Relaxed point defects in Mn3Co8Si5 (Pm-3m)

Each is one defect in a periodic cell, named by the atoms that it adds and removes. Nearby atoms may have rearranged, and its site needn't be the most stable one. Unless it was free, the lattice is the bulk crystal's, which may come from another functional.

Pd in place of one Co atom (Co31Mn12PdSi20, net moment 69 μB), relaxed in r2SCAN:
64
Lattice="5.5709 -5.5709 -5.5709 5.5709 5.5709 -5.5709 5.5709 5.5709 5.5709" pbc="T T T"
Mn 8.359 0.006 -8.358
Co 6.937 1.366 -6.931
Co 9.777 1.363 -6.925
Si 5.578 0.006 -5.566
Si 8.357 0.008 -5.566
Si 5.576 2.783 -5.568
Mn 8.357 2.786 -5.566
Si 11.149 2.784 -5.564
Co 4.22 -4.21 -4.21
Co 6.935 -1.363 -4.209
Co 4.213 1.366 -4.207
Co 6.938 1.366 -4.206
Co 9.784 1.364 -4.206
Co 6.934 4.218 -4.21
Co 9.79 4.204 -4.209
Co 12.509 4.212 -4.207
Mn 2.787 0.006 -2.785
Si 5.578 0.007 -2.788
Mn 8.355 0.005 -2.789
Mn 5.578 2.786 -2.787
Si 8.357 2.781 -2.787
Mn 11.149 2.785 -2.785
Si 11.151 5.577 -2.788
Mn 5.528 -2.738 -2.739
Si 5.526 5.524 -2.73
Mn 8.406 5.526 -2.738
Co 4.212 -1.359 -1.36
Co 6.94 -1.355 -1.356
Co 1.363 1.361 -1.354
Co 4.22 1.363 -1.367
Co 6.938 1.364 -1.36
Co 9.779 1.362 -1.365
Co 4.214 4.212 -1.361
Co 6.935 4.204 -1.354
Co 9.784 4.21 -1.36
Co 12.506 4.218 -1.367
Co 6.935 6.933 -1.364
Co 9.788 6.938 -1.356
Si 2.844 -0.047 -0.048
Si 5.579 0.006 0.005
Si 8.355 0.004 0.003
Mn 2.835 2.833 -0.046
Si 5.58 2.784 0.005
Mn 8.359 2.785 0.005
Si 11.097 2.842 -0.048
Si 5.578 5.577 0.006
Si 8.357 5.577 0.007
Mn 8.355 8.354 0.004
Pd 1.377 1.375 1.375
Co 4.209 1.363 1.362
Co 6.939 1.365 1.365
Co 4.217 4.216 1.366
Co 6.937 4.212 1.365
Co 9.777 4.218 1.362
Co 6.938 6.936 1.365
Co 9.779 9.777 1.361
Si 2.839 2.837 2.836
Mn 5.578 2.783 2.782
Si 8.354 2.784 2.784
Si 5.576 5.575 2.782
Si 8.357 8.355 2.78
Co 4.204 4.202 4.202
Co 6.934 4.206 4.205
Si 5.521 5.519 5.518
